Relaxed structures from a DFT study of Ru substituting for Al at the Σ5 (310)[001] symmetric tilt grain boundary in CsCl-type RuAl

They can include metastable forms and reference structures, such as a clean host or a free molecule. Learned potentials proposed many of the starting structures, and made any amorphous part.

A periodic cell (Al77Ru79), relaxed in r2SCAN with the first 24 atoms held:
156
Lattice="8.9491 0 0 0 9.4332 0 0 0 25.0331" pbc="T T T"
Ru 1.492 8.683 0.612
Ru 4.475 8.683 0.612
Ru 7.458 8.683 0.612
Al 0 4.099 0.861
Al 2.983 4.099 0.861
Al 5.966 4.099 0.861
Ru 1.492 5.923 1.692
Ru 4.475 5.923 1.692
Ru 7.458 5.923 1.692
Al 0 0.98 1.961
Al 2.983 0.98 1.961
Al 5.966 0.98 1.961
Al 0 8.631 23.527
Al 2.983 8.631 23.527
Al 5.966 8.631 23.527
Ru 1.492 3.82 23.87
Ru 4.475 3.82 23.87
Ru 7.458 3.82 23.87
Al 0 1.786 24.472
Al 2.983 1.786 24.472
Al 5.966 1.786 24.472
Ru 0 6.539 24.729
Ru 2.983 6.539 24.729
Ru 5.966 6.539 24.729
Ru 1.491 2.955 2.54
Ru 4.474 2.954 2.542
Ru 7.458 2.955 2.54
Al 0 7.747 2.631
Al 2.984 7.747 2.632
Al 5.966 7.747 2.632
Al 0 4.802 3.623
Al 2.984 4.801 3.622
Al 5.966 4.801 3.622
Ru 1.492 0.093 3.686
Ru 4.475 0.095 3.686
Ru 7.458 0.094 3.685
Al 0.001 2.019 4.538
Al 2.984 2.018 4.538
Al 5.967 2.018 4.538
Ru 1.492 6.71 4.487
Ru 4.475 6.706 4.485
Ru 7.458 6.71 4.487
Ru 1.494 3.854 5.485
Ru 4.475 3.857 5.487
Ru 7.456 3.855 5.485
Al 0.001 8.538 5.55
Al 2.983 8.535 5.551
Al 5.967 8.536 5.551
Ru 1.493 1.02 6.431
Ru 4.476 1.019 6.43
Ru 7.458 1.02 6.431
Al 0.001 5.769 6.362
Al 2.983 5.78 6.363
Al 5.968 5.781 6.363
Al 0.002 2.861 7.385
Al 2.985 2.859 7.388
Al 5.966 2.859 7.389
Ru 1.488 7.598 7.42
Ru 4.476 7.602 7.413
Ru 7.463 7.599 7.42
Ru 1.5 4.791 8.229
Ru 4.477 4.801 8.226
Ru 7.453 4.791 8.229
Al 0.002 0.091 8.299
Al 2.993 0.085 8.305
Al 5.959 0.086 8.304
Al 0.002 6.556 9.292
Al 2.993 6.587 9.294
Al 5.959 6.586 9.294
Ru 1.492 1.939 9.363
Ru 4.477 1.948 9.354
Ru 7.463 1.939 9.363
Al 0.002 3.899 9.982
Al 3.004 3.912 9.989
Al 5.949 3.912 9.989
Ru 1.459 8.428 10.185
Ru 7.495 8.428 10.184
Ru 4.477 8.452 10.223
Al 2.98 0.779 11.028
Al 5.974 0.779 11.028
Al 0.002 0.747 11.072
Ru 1.476 5.578 11.274
Ru 7.479 5.58 11.273
Ru 4.477 5.615 11.359
Al 2.903 7.622 11.975
Al 6.05 7.623 11.975
Ru 0.003 2.917 12.21
Ru 2.964 2.916 12.201
Ru 5.99 2.916 12.201
Ru 0.002 7.666 12.233
Ru 4.478 0.777 13.142
Ru 1.49 0.845 13.155
Ru 7.465 0.845 13.155
Al 0.002 5.404 13.349
Al 2.958 5.355 13.369
Al 5.998 5.356 13.368
Ru 4.477 3.548 14.188
Ru 1.48 3.554 14.209
Ru 7.474 3.553 14.209
Al 0.003 8.509 14.47
Al 2.973 8.491 14.474
Al 5.981 8.49 14.474
Ru 4.478 6.508 15.04
Ru 1.484 6.516 15.066
Ru 7.471 6.517 15.066
Al 0.003 1.726 15.17
Al 2.991 1.723 15.152
Al 5.964 1.724 15.152
Al 0.002 4.664 16.137
Al 2.984 4.663 16.127
Al 5.97 4.663 16.126
Ru 1.492 9.366 16.211
Ru 4.477 9.357 16.201
Ru 7.462 9.366 16.211
Ru 1.496 2.75 17.005
Ru 7.458 2.75 17.005
Ru 4.477 2.752 16.999
Al 2.985 7.424 17.045
Al 5.968 7.424 17.045
Al 0.002 7.428 17.056
Ru 1.496 5.584 18.006
Ru 4.477 5.584 18
Ru 7.458 5.584 18.006
Al 0.002 0.91 18.073
Al 2.989 0.908 18.062
Al 5.964 0.908 18.062
Al 0.001 3.661 18.889
Al 2.986 3.661 18.887
Al 5.966 3.661 18.888
Ru 1.494 8.413 18.944
Ru 4.476 8.409 18.942
Ru 7.457 8.412 18.944
Ru 1.494 1.827 19.929
Ru 4.475 1.826 19.926
Ru 7.456 1.827 19.929
Al 0.001 6.558 19.906
Al 2.984 6.558 19.905
Al 5.967 6.558 19.906
Ru 1.492 4.62 20.76
Ru 4.475 4.623 20.757
Ru 7.458 4.62 20.76
Al 0.001 9.332 20.816
Al 2.985 9.331 20.816
Al 5.965 9.332 20.817
Al 0 2.835 21.818
Al 2.986 2.835 21.819
Al 5.965 2.835 21.819
Ru 1.492 7.458 21.865
Ru 4.475 7.458 21.864
Ru 7.458 7.458 21.865
Al 0.001 5.495 22.531
Al 2.984 5.495 22.531
Al 5.966 5.495 22.531
Ru 1.492 0.957 22.698
Ru 4.475 0.957 22.699
Ru 7.458 0.957 22.698

A periodic cell (Al77Ru79), relaxed in r2SCAN with the first 24 atoms held:
156
Lattice="8.9491 0 0 0 9.4332 0 0 0 25.0331" pbc="T T T"
Ru 1.492 8.683 0.612
Ru 4.475 8.683 0.612
Ru 7.458 8.683 0.612
Al 0 4.099 0.861
Al 2.983 4.099 0.861
Al 5.966 4.099 0.861
Ru 1.492 5.923 1.692
Ru 4.475 5.923 1.692
Ru 7.458 5.923 1.692
Al 0 0.98 1.961
Al 2.983 0.98 1.961
Al 5.966 0.98 1.961
Al 0 8.631 23.527
Al 2.983 8.631 23.527
Al 5.966 8.631 23.527
Ru 1.492 3.82 23.87
Ru 4.475 3.82 23.87
Ru 7.458 3.82 23.87
Al 0 1.786 24.472
Al 2.983 1.786 24.472
Al 5.966 1.786 24.472
Ru 0 6.539 24.729
Ru 2.983 6.539 24.729
Ru 5.966 6.539 24.729
Ru 1.492 2.957 2.531
Ru 4.475 2.959 2.537
Ru 7.457 2.957 2.531
Al 0 7.752 2.626
Al 2.983 7.752 2.625
Al 5.967 7.752 2.625
Al 0.001 4.809 3.61
Al 2.985 4.811 3.611
Al 5.965 4.811 3.611
Ru 1.492 0.103 3.68
Ru 4.475 0.103 3.679
Ru 7.458 0.103 3.68
Al 0.001 2.033 4.527
Al 2.986 2.032 4.528
Al 5.965 2.032 4.529
Ru 1.492 6.718 4.476
Ru 4.475 6.721 4.475
Ru 7.458 6.718 4.476
Ru 1.495 3.873 5.466
Ru 4.476 3.875 5.476
Ru 7.456 3.873 5.466
Al 0.001 8.556 5.535
Al 2.984 8.556 5.535
Al 5.967 8.556 5.535
Ru 1.494 1.045 6.416
Ru 4.476 1.043 6.419
Ru 7.458 1.045 6.416
Al 0.002 5.798 6.35
Al 2.991 5.8 6.352
Al 5.961 5.8 6.352
Al 0.002 2.892 7.363
Al 2.989 2.89 7.374
Al 5.963 2.89 7.374
Ru 1.494 7.633 7.388
Ru 4.476 7.633 7.393
Ru 7.458 7.633 7.389
Ru 1.503 4.825 8.198
Ru 4.477 4.826 8.226
Ru 7.451 4.825 8.198
Al 0.002 0.122 8.29
Al 2.984 0.12 8.291
Al 5.97 0.12 8.291
Al 0.003 6.62 9.241
Ru 1.497 1.986 9.326
Ru 4.478 1.987 9.343
Ru 7.458 1.986 9.327
Al 2.992 6.624 9.261
Al 5.962 6.624 9.262
Al 0.003 3.928 9.949
Al 2.988 3.945 9.996
Al 5.966 3.945 9.995
Ru 1.488 8.505 10.168
Ru 4.478 8.505 10.172
Ru 7.466 8.505 10.168
Al 0.003 0.85 11.036
Al 2.975 0.832 11.024
Al 5.98 0.832 11.024
Ru 1.477 5.615 11.201
Ru 7.478 5.614 11.201
Ru 4.477 5.603 11.374
Al 0.003 7.607 11.923
Al 2.979 7.638 11.904
Al 5.975 7.638 11.905
Ru 0 3.016 12.247
Ru 2.96 2.952 12.23
Ru 5.994 2.953 12.229
Ru 4.478 0.808 13.133
Ru 1.497 0.79 13.153
Ru 7.458 0.788 13.154
Al 2.834 5.381 13.366
Al 6.12 5.381 13.367
Ru 0.001 5.534 13.386
Ru 4.477 3.572 14.188
Ru 1.439 3.533 14.262
Ru 7.513 3.532 14.263
Al 0.002 8.355 14.431
Al 2.972 8.422 14.455
Al 5.982 8.423 14.455
Ru 4.477 6.455 15.037
Al 3 1.69 15.144
Al 5.954 1.69 15.145
Al 0.002 1.64 15.166
Ru 1.497 6.446 15.238
Ru 7.457 6.447 15.239
Al 0.002 4.591 16.212
Al 3.005 4.608 16.171
Al 5.948 4.608 16.172
Ru 1.492 9.301 16.19
Ru 4.477 9.325 16.172
Ru 7.462 9.301 16.191
Ru 1.5 2.699 17.012
Ru 4.477 2.705 17.012
Ru 7.453 2.699 17.013
Al 0.002 7.423 17.131
Al 3.022 7.425 17.109
Al 5.931 7.424 17.109
Ru 1.498 5.551 18.047
Ru 4.476 5.551 18.027
Ru 7.455 5.55 18.048
Al 0.002 0.861 18.061
Al 2.987 0.858 18.055
Al 5.965 0.858 18.056
Al 0.001 3.618 18.907
Al 2.987 3.625 18.901
Al 5.964 3.625 18.902
Ru 1.497 8.392 18.975
Ru 4.476 8.393 18.978
Ru 7.455 8.392 18.975
Ru 1.493 1.799 19.929
Ru 4.475 1.8 19.924
Ru 7.458 1.799 19.929
Al 0.001 6.543 19.93
Al 2.988 6.54 19.928
Al 5.963 6.54 19.928
Ru 1.493 4.601 20.773
Ru 4.475 4.603 20.77
Ru 7.457 4.601 20.773
Al 0 9.316 20.83
Al 2.983 9.321 20.834
Al 5.967 9.321 20.834
Al 0 2.82 21.818
Al 2.987 2.819 21.817
Al 5.963 2.819 21.817
Ru 1.492 7.444 21.882
Ru 4.475 7.445 21.881
Ru 7.458 7.444 21.882
Al 0.001 5.482 22.538
Al 2.984 5.482 22.538
Al 5.966 5.482 22.538
Ru 1.491 0.953 22.706
Ru 4.475 0.952 22.706
Ru 7.458 0.953 22.706

A periodic cell (Al77Ru79), relaxed in r2SCAN with the first 24 atoms held:
156
Lattice="8.9491 0 0 0 9.4332 0 0 0 25.0331" pbc="T T T"
Ru 1.492 8.683 0.612
Ru 4.475 8.683 0.612
Ru 7.458 8.683 0.612
Al 0 4.099 0.861
Al 2.983 4.099 0.861
Al 5.966 4.099 0.861
Ru 1.492 5.923 1.692
Ru 4.475 5.923 1.692
Ru 7.458 5.923 1.692
Al 0 0.98 1.961
Al 2.983 0.98 1.961
Al 5.966 0.98 1.961
Al 0 8.631 23.527
Al 2.983 8.631 23.527
Al 5.966 8.631 23.527
Ru 1.492 3.82 23.87
Ru 4.475 3.82 23.87
Ru 7.458 3.82 23.87
Al 0 1.786 24.472
Al 2.983 1.786 24.472
Al 5.966 1.786 24.472
Ru 0 6.539 24.729
Ru 2.983 6.539 24.729
Ru 5.966 6.539 24.729
Ru 1.491 2.961 2.54
Ru 4.475 2.96 2.539
Ru 7.458 2.961 2.54
Al 0 7.754 2.627
Al 2.983 7.754 2.628
Al 5.966 7.754 2.627
Al 0 4.814 3.617
Al 2.984 4.814 3.617
Al 5.966 4.814 3.617
Ru 1.492 0.106 3.683
Ru 4.475 0.107 3.683
Ru 7.458 0.106 3.683
Al 0.001 2.039 4.532
Al 2.984 2.039 4.531
Al 5.967 2.039 4.531
Ru 1.492 6.724 4.48
Ru 4.475 6.724 4.48
Ru 7.457 6.724 4.48
Ru 1.493 3.882 5.48
Ru 4.475 3.882 5.481
Ru 7.458 3.882 5.48
Al 0.001 8.562 5.543
Al 2.984 8.561 5.543
Al 5.966 8.561 5.543
Ru 1.495 1.053 6.419
Ru 4.476 1.054 6.421
Ru 7.457 1.053 6.419
Al 0.001 5.807 6.359
Al 2.985 5.807 6.36
Al 5.966 5.807 6.36
Al 0.002 2.902 7.376
Al 2.988 2.904 7.38
Al 5.965 2.904 7.38
Ru 1.493 7.636 7.401
Ru 4.476 7.638 7.401
Ru 7.459 7.636 7.401
Ru 1.493 4.841 8.223
Ru 4.477 4.843 8.227
Ru 7.46 4.841 8.224
Al 0.002 0.134 8.285
Al 2.988 0.134 8.289
Al 5.965 0.134 8.289
Ru 1.496 2.003 9.331
Ru 7.459 2.003 9.331
Al 0.002 6.623 9.299
Al 2.985 6.625 9.289
Al 5.967 6.625 9.29
Ru 4.477 2.007 9.351
Al 0.003 3.952 9.99
Al 2.987 3.966 9.997
Al 5.966 3.966 9.997
Ru 1.49 8.509 10.161
Ru 4.477 8.512 10.168
Ru 7.464 8.509 10.161
Al 2.979 0.833 11.011
Al 5.975 0.833 11.011
Al 0.003 0.85 11.004
Ru 1.49 5.603 11.329
Ru 4.476 5.643 11.34
Ru 7.463 5.601 11.331
Al 2.98 7.671 11.919
Al 5.973 7.671 11.918
Al 0.002 7.71 11.959
Ru 3.006 2.939 12.201
Ru 5.941 2.938 12.201
Ru 8.948 2.955 12.213
Ru 1.489 0.804 13.131
Ru 4.477 0.751 13.129
Ru 7.464 0.805 13.129
Al 2.976 5.394 13.393
Al 5.975 5.394 13.393
Al 0.003 5.469 13.41
Ru 4.475 3.536 14.207
Ru 1.49 3.564 14.204
Ru 7.46 3.565 14.203
Ru 0.003 8.29 14.344
Al 2.949 8.439 14.458
Al 6.003 8.439 14.457
Al 0.001 1.698 15.103
Al 2.985 1.692 15.131
Al 5.967 1.692 15.131
Ru 4.475 6.475 15.103
Ru 1.504 6.439 15.197
Ru 7.448 6.439 15.195
Al 0.001 4.566 16.179
Al 3.009 4.573 16.176
Al 5.943 4.574 16.175
Ru 1.457 9.315 16.177
Ru 4.476 9.323 16.18
Ru 7.496 9.314 16.177
Ru 1.497 2.663 17.004
Ru 4.476 2.685 17.011
Ru 7.454 2.663 17.004
Al 0.001 7.394 17.122
Al 3.004 7.408 17.094
Al 5.948 7.407 17.093
Ru 1.496 5.534 18.025
Ru 4.476 5.543 18.03
Ru 7.455 5.533 18.025
Al 0.001 0.86 18.083
Al 2.999 0.855 18.076
Al 5.952 0.855 18.076
Al 0.001 3.614 18.89
Al 2.983 3.617 18.895
Al 5.967 3.617 18.895
Ru 1.495 8.383 18.949
Ru 7.455 8.383 18.949
Ru 4.475 8.378 18.968
Ru 1.493 1.797 19.93
Ru 4.475 1.798 19.935
Ru 7.456 1.797 19.93
Al 0 6.531 19.923
Al 2.981 6.531 19.92
Al 5.97 6.531 19.92
Ru 1.492 4.596 20.767
Ru 4.475 4.599 20.767
Ru 7.458 4.596 20.767
Al 0 9.312 20.821
Al 2.983 9.313 20.826
Al 5.967 9.313 20.826
Al 0 2.817 21.817
Al 2.982 2.82 21.82
Al 5.968 2.82 21.82
Ru 1.491 7.445 21.871
Ru 4.475 7.443 21.876
Ru 7.458 7.445 21.871
Al 0 5.483 22.534
Al 2.982 5.483 22.534
Al 5.967 5.483 22.534
Ru 1.491 0.95 22.703
Ru 7.458 0.95 22.703
Ru 4.475 0.951 22.704

A periodic cell (Al77Ru79), relaxed in r2SCAN with the first 24 atoms held:
156
Lattice="8.9491 0 0 0 9.4332 0 0 0 25.0331" pbc="T T T"
Ru 1.492 8.683 0.612
Ru 4.475 8.683 0.612
Ru 7.458 8.683 0.612
Al 0 4.099 0.861
Al 2.983 4.099 0.861
Al 5.966 4.099 0.861
Ru 1.492 5.923 1.692
Ru 4.475 5.923 1.692
Ru 7.458 5.923 1.692
Al 0 0.98 1.961
Al 2.983 0.98 1.961
Al 5.966 0.98 1.961
Al 0 8.631 23.527
Al 2.983 8.631 23.527
Al 5.966 8.631 23.527
Ru 1.492 3.82 23.87
Ru 4.475 3.82 23.87
Ru 7.458 3.82 23.87
Al 0 1.786 24.472
Al 2.983 1.786 24.472
Al 5.966 1.786 24.472
Ru 0 6.539 24.729
Ru 2.983 6.539 24.729
Ru 5.966 6.539 24.729
Ru 1.491 2.961 2.542
Ru 4.475 2.961 2.54
Ru 7.458 2.961 2.542
Al 0 7.752 2.63
Al 2.984 7.752 2.631
Al 5.965 7.752 2.631
Al 0 4.812 3.62
Al 2.984 4.813 3.62
Al 5.965 4.813 3.62
Ru 1.492 0.105 3.684
Ru 4.475 0.106 3.685
Ru 7.457 0.105 3.684
Al 0 2.037 4.533
Al 2.983 2.038 4.532
Al 5.967 2.038 4.533
Ru 1.49 6.721 4.484
Ru 4.474 6.721 4.487
Ru 7.458 6.721 4.484
Ru 1.492 3.88 5.485
Ru 4.475 3.88 5.485
Ru 7.458 3.88 5.485
Al 0 8.56 5.544
Al 2.983 8.559 5.545
Al 5.966 8.559 5.545
Ru 1.494 1.052 6.421
Ru 4.475 1.054 6.423
Ru 7.457 1.052 6.421
Al 0.001 5.798 6.369
Al 2.982 5.799 6.37
Al 5.968 5.799 6.37
Al 0.001 2.906 7.381
Al 2.985 2.906 7.385
Al 5.967 2.906 7.385
Ru 1.491 7.63 7.403
Ru 4.475 7.635 7.403
Ru 7.459 7.63 7.404
Ru 1.486 4.836 8.249
Ru 4.476 4.838 8.238
Al 0.002 0.127 8.283
Al 2.987 0.133 8.291
Al 5.964 0.132 8.29
Ru 7.466 4.837 8.25
Ru 1.491 2.004 9.324
Ru 7.462 2.003 9.323
Al 0.002 6.618 9.31
Al 2.985 6.626 9.294
Al 5.966 6.627 9.296
Ru 4.477 2.011 9.355
Al 2.982 3.96 10.015
Al 5.971 3.96 10.015
Al 0.001 3.931 10.056
Ru 1.495 8.506 10.149
Ru 4.476 8.511 10.169
Ru 7.458 8.506 10.152
Al 0.002 0.839 10.983
Al 2.97 0.854 11.005
Al 5.981 0.854 11.001
Ru 4.475 5.644 11.327
Ru 1.495 5.624 11.353
Ru 7.457 5.629 11.355
Al 2.958 7.717 11.944
Al 5.992 7.718 11.945
Al 0.005 7.718 11.955
Ru 3.02 2.954 12.237
Ru 5.921 2.952 12.234
Ru 0.01 2.845 12.338
Ru 1.513 0.393 13.046
Ru 7.434 0.43 13.051
Ru 4.477 0.739 13.118
Al 0.002 5.373 13.377
Al 3.039 5.415 13.382
Al 5.913 5.41 13.381
Ru 1.553 3.588 14.241
Ru 7.401 3.578 14.234
Ru 4.474 3.52 14.263
Al 3.022 8.374 14.498
Al 5.935 8.378 14.497
Al 8.945 8.382 14.492
Ru 0.013 1.73 14.939
Al 2.958 1.64 15.093
Al 5.991 1.643 15.098
Ru 1.501 6.435 15.126
Ru 7.452 6.431 15.122
Ru 4.478 6.437 15.16
Al 0 4.611 16.177
Al 2.996 4.605 16.2
Al 5.958 4.601 16.197
Ru 1.481 9.324 16.18
Ru 4.476 9.318 16.207
Ru 7.471 9.325 16.181
Ru 1.481 2.683 16.958
Ru 4.475 2.682 17.003
Ru 7.474 2.681 16.956
Al 0.001 7.393 17.087
Al 2.981 7.392 17.099
Al 5.973 7.393 17.097
Ru 1.494 5.534 18.034
Ru 4.477 5.549 18.048
Ru 7.458 5.533 18.034
Al 0.002 0.864 18.055
Al 2.978 0.864 18.058
Al 5.974 0.865 18.058
Al 0.001 3.614 18.878
Al 2.996 3.619 18.898
Al 5.956 3.617 18.897
Ru 1.49 8.388 18.95
Ru 4.476 8.386 18.963
Ru 7.46 8.388 18.951
Ru 1.493 1.804 19.913
Ru 4.476 1.792 19.927
Ru 7.458 1.803 19.913
Al 0.001 6.539 19.917
Al 2.98 6.54 19.924
Al 5.971 6.541 19.924
Ru 1.49 4.598 20.764
Ru 4.475 4.6 20.771
Ru 7.459 4.598 20.763
Al 0.001 9.319 20.824
Al 2.98 9.313 20.823
Al 5.971 9.313 20.824
Al 0.001 2.817 21.813
Al 2.984 2.819 21.815
Al 5.966 2.819 21.815
Ru 1.49 7.446 21.872
Ru 4.475 7.444 21.878
Ru 7.459 7.446 21.873
Al 0 5.482 22.533
Al 2.98 5.483 22.535
Al 5.97 5.483 22.535
Ru 1.492 0.952 22.698
Ru 4.475 0.95 22.703
Ru 7.458 0.952 22.698

A periodic cell (Al77Ru79), relaxed in r2SCAN with the first 24 atoms held:
156
Lattice="8.9491 0 0 0 9.4332 0 0 0 25.0331" pbc="T T T"
Ru 1.492 8.683 0.612
Ru 4.475 8.683 0.612
Ru 7.458 8.683 0.612
Al 0 4.099 0.861
Al 2.983 4.099 0.861
Al 5.966 4.099 0.861
Ru 1.492 5.923 1.692
Ru 4.475 5.923 1.692
Ru 7.458 5.923 1.692
Al 0 0.98 1.961
Al 2.983 0.98 1.961
Al 5.966 0.98 1.961
Al 0 8.631 23.527
Al 2.983 8.631 23.527
Al 5.966 8.631 23.527
Ru 1.492 3.82 23.87
Ru 4.475 3.82 23.87
Ru 7.458 3.82 23.87
Al 0 1.786 24.472
Al 2.983 1.786 24.472
Al 5.966 1.786 24.472
Ru 0 6.539 24.729
Ru 2.983 6.539 24.729
Ru 5.966 6.539 24.729
Ru 1.491 2.959 2.544
Ru 4.475 2.958 2.537
Ru 7.458 2.959 2.544
Al 0 7.747 2.632
Al 2.982 7.749 2.631
Al 5.968 7.749 2.631
Al 0 4.808 3.62
Al 2.982 4.811 3.613
Al 5.969 4.811 3.613
Ru 1.491 0.097 3.682
Ru 4.475 0.099 3.681
Ru 7.458 0.097 3.682
Al 0.001 2.026 4.53
Al 2.982 2.025 4.531
Al 5.969 2.025 4.531
Ru 1.491 6.712 4.487
Ru 4.475 6.714 4.481
Ru 7.458 6.712 4.487
Ru 1.496 3.871 5.487
Ru 4.476 3.868 5.464
Ru 7.455 3.871 5.487
Al 0.001 8.543 5.548
Al 2.982 8.544 5.541
Al 5.969 8.544 5.541
Ru 1.497 1.032 6.422
Ru 4.476 1.038 6.417
Ru 7.455 1.032 6.422
Al 0.001 5.774 6.364
Al 2.993 5.774 6.361
Al 5.959 5.773 6.361
Al 0.001 2.896 7.334
Al 3.01 2.907 7.357
Al 5.943 2.907 7.357
Ru 1.495 7.581 7.405
Ru 4.476 7.602 7.39
Ru 7.456 7.58 7.404
Al 0.001 0.068 8.26
Al 3.015 0.067 8.266
Al 5.939 0.067 8.267
Ru 1.462 4.807 8.287
Ru 4.476 4.825 8.258
Ru 7.492 4.807 8.288
Ru 1.517 1.966 9.232
Ru 7.437 1.966 9.233
Al 0.002 6.626 9.329
Al 2.993 6.631 9.295
Al 5.96 6.631 9.295
Ru 4.477 1.998 9.36
Al 2.974 3.957 10.036
Al 5.98 3.958 10.036
Ru 0.004 3.794 10.16
Ru 1.499 8.525 10.172
Ru 4.477 8.51 10.184
Ru 7.455 8.525 10.172
Al 0.002 0.882 10.947
Al 2.978 0.846 11.001
Al 5.976 0.847 11.001
Ru 4.476 5.634 11.342
Ru 1.498 5.706 11.329
Ru 7.455 5.706 11.33
Al 0.002 7.743 11.964
Al 3 7.714 11.967
Al 5.953 7.715 11.967
Ru 3.052 2.933 12.235
Ru 5.896 2.933 12.234
Ru 0.001 2.907 12.31
Ru 4.478 0.708 13.125
Ru 7.476 0.75 13.107
Ru 1.479 0.751 13.108
Al 0.002 5.381 13.376
Al 2.984 5.367 13.377
Al 5.968 5.367 13.377
Ru 1.506 3.539 14.247
Ru 7.445 3.539 14.246
Ru 4.476 3.522 14.26
Al 0.002 8.461 14.49
Al 2.981 8.451 14.495
Al 5.971 8.451 14.495
Ru 1.492 6.481 15.082
Ru 4.476 6.477 15.081
Ru 7.461 6.481 15.081
Al 0.001 1.693 15.16
Al 2.983 1.679 15.15
Al 5.969 1.679 15.15
Al 0.001 4.633 16.157
Al 2.986 4.64 16.167
Al 5.967 4.64 16.167
Ru 1.492 9.34 16.212
Ru 4.476 9.339 16.212
Ru 7.46 9.34 16.212
Ru 1.496 2.723 17.013
Ru 4.476 2.722 17.013
Ru 7.456 2.723 17.014
Al 0.001 7.411 17.068
Al 2.984 7.41 17.07
Al 5.968 7.41 17.07
Ru 1.492 5.568 18.021
Ru 4.476 5.568 18.025
Ru 7.46 5.568 18.021
Al 0.001 0.889 18.075
Al 2.984 0.887 18.074
Al 5.968 0.887 18.074
Al 0.001 3.642 18.893
Al 2.984 3.643 18.896
Al 5.966 3.643 18.896
Ru 1.492 8.399 18.955
Ru 4.475 8.398 18.955
Ru 7.459 8.399 18.955
Ru 1.492 1.815 19.934
Ru 4.475 1.814 19.934
Ru 7.458 1.814 19.934
Al 0.001 6.55 19.917
Al 2.982 6.55 19.918
Al 5.968 6.55 19.918
Ru 1.491 4.611 20.764
Ru 4.475 4.612 20.765
Ru 7.458 4.612 20.764
Al 0 9.322 20.823
Al 2.983 9.322 20.823
Al 5.967 9.322 20.823
Al 0 2.829 21.822
Al 2.984 2.829 21.822
Al 5.966 2.829 21.822
Ru 1.491 7.451 21.873
Ru 4.475 7.451 21.872
Ru 7.458 7.451 21.873
Al 0 5.489 22.534
Al 2.983 5.489 22.534
Al 5.967 5.489 22.534
Ru 1.492 0.954 22.702
Ru 4.475 0.954 22.702
Ru 7.458 0.954 22.702
